Relaxed surfaces of Sc2C3N6 (R-3c)

Miller indices refer to the conventional cell with roughly a = 6.0 Å, c = 28.5 Å. A slab's termination, or an adsorbate's site, needn't be the most stable one. Unless it was free, the lattice is the bulk crystal's, which may come from another functional.

A (01-12) slab (18 C, 36 N and 12 Sc atoms), relaxed in r2SCAN:
66
Lattice="5.9586 0 0 0 10.2481 0 0 0 28.6363" pbc="T T F"
N 5.37 2.86 7.624
N 3.568 7.984 7.624
C 5.062 3.938 8.059
C 3.876 9.062 8.059
N 4.767 5.047 8.544
N 4.171 10.172 8.544
Sc 5.836 1.189 8.79
Sc 3.102 6.313 8.79
N 1.777 2.224 9.419
C 1.817 3.442 9.405
N 1.796 4.663 9.396
N 1.203 7.348 9.419
C 1.162 8.566 9.405
N 1.183 9.787 9.396
Sc 2.938 0.603 10.251
Sc 0.041 5.727 10.251
N 4.75 1.809 10.503
N 4.188 6.933 10.503
C 5.06 2.881 11.004
C 3.878 8.005 11.004
N 5.401 3.95 11.468
N 3.537 9.074 11.468
N 2.339 1.15 12.304
N 0.64 6.274 12.304
C 2.049 2.203 12.844
C 0.93 7.327 12.844
N 1.783 3.246 13.423
N 1.197 8.37 13.423
Sc 0.01 4.509 13.504
Sc 2.969 9.633 13.504
N 4.754 0.477 14.26
C 4.779 1.696 14.318
N 4.184 5.601 14.26
C 4.159 6.82 14.318
N 4.754 2.915 14.377
N 4.184 8.039 14.377
Sc 2.969 4.007 15.132
Sc 0.01 9.131 15.132
N 1.783 0.146 15.213
N 1.197 5.27 15.213
C 2.049 1.188 15.793
C 0.93 6.312 15.793
N 2.339 2.242 16.333
N 0.64 7.366 16.333
N 3.537 4.565 17.168
N 5.401 9.689 17.168
C 5.06 0.511 17.632
C 3.878 5.635 17.632
N 4.75 1.582 18.133
N 4.188 6.706 18.133
Sc 2.938 2.789 18.385
Sc 0.041 7.913 18.385
N 1.777 1.168 19.217
N 1.183 3.852 19.241
C 1.162 5.074 19.232
N 1.203 6.292 19.217
N 1.796 8.977 19.241
C 1.817 10.198 19.232
Sc 5.836 2.203 19.846
Sc 3.102 7.327 19.846
N 4.171 3.468 20.092
N 4.767 8.592 20.092
C 3.876 4.578 20.577
C 5.062 9.702 20.577
N 5.37 0.531 21.012
N 3.568 5.655 21.012

A (11-20) slab (24 C, 48 N and 16 Sc atoms), relaxed in r2SCAN:
88
Lattice="10.2481 0 0 -3.4646 9.7218 0 0 0 26.2409" pbc="T T F"
N 1.182 7.207 7.492
C -0.036 7.291 7.484
N -1.255 7.376 7.492
N 3.353 1.642 7.615
N 0.038 3.219 7.615
C 2.337 1.055 7.879
C 1.054 3.806 7.879
N 1.27 0.49 8.187
N 2.121 4.371 8.187
Sc 2.572 6.397 8.667
Sc -2.645 8.185 8.667
Sc -0.478 1.578 8.775
Sc 3.869 3.283 8.775
N 4.628 5.345 8.846
N 5.548 9.238 8.846
C 5.636 5.869 9.309
C 4.539 8.713 9.309
N 6.63 6.432 9.744
N 3.545 8.151 9.744
C 6.82 2.43 9.83
N 5.598 2.445 9.855
N 8.042 2.416 9.855
N 1.528 6.359 10.529
N -1.601 8.223 10.529
N 0.485 2.292 10.577
C 1.696 2.43 10.595
N 2.907 2.569 10.577
C 0.468 5.803 10.771
C -0.541 8.78 10.771
N -0.598 5.28 11.04
N 0.525 9.303 11.04
Sc 4.546 1.596 11.643
Sc -1.154 3.265 11.643
Sc 7.837 6.477 11.597
Sc 2.338 8.106 11.597
N 6.33 0.415 12.192
N 7.31 4.446 12.192
C 7.379 0.942 12.522
C 6.26 3.918 12.522
N 8.413 1.513 12.822
N 5.227 3.348 12.822
N 3.87 7.204 12.839
C 5.088 7.291 12.816
N 6.305 7.379 12.839
N 3.289 1.513 13.419
N 0.103 3.348 13.419
N -1.254 7.204 13.402
C -0.036 7.291 13.425
N 1.181 7.379 13.402
C 2.255 0.942 13.719
C 1.136 3.918 13.719
N 1.206 0.415 14.048
N 2.186 4.446 14.048
Sc 9.67 1.596 14.597
Sc 3.97 3.265 14.597
Sc 2.713 6.477 14.644
Sc -2.786 8.106 14.644
N 4.526 5.28 15.201
N 5.649 9.303 15.201
C 5.592 5.803 15.47
C 4.583 8.78 15.47
C 6.82 2.43 15.645
N 5.609 2.292 15.664
N 8.031 2.569 15.664
N 6.652 6.359 15.712
N 3.523 8.223 15.712
N 0.474 2.445 16.386
C 1.696 2.43 16.411
N 2.917 2.416 16.386
N 1.506 6.432 16.497
N -1.579 8.151 16.497
C 0.512 5.869 16.932
C -0.585 8.713 16.932
N -0.496 5.345 17.395
N 0.423 9.238 17.395
Sc 4.646 1.578 17.466
Sc 8.993 3.283 17.466
Sc 7.696 6.397 17.574
Sc 2.479 8.185 17.574
N 6.394 0.49 18.053
N 7.245 4.371 18.053
C 7.462 1.055 18.362
C 6.178 3.806 18.362
N 8.477 1.642 18.626
N 5.162 3.219 18.626
N 6.306 7.207 18.749
N 3.869 7.376 18.749
C 5.088 7.291 18.757
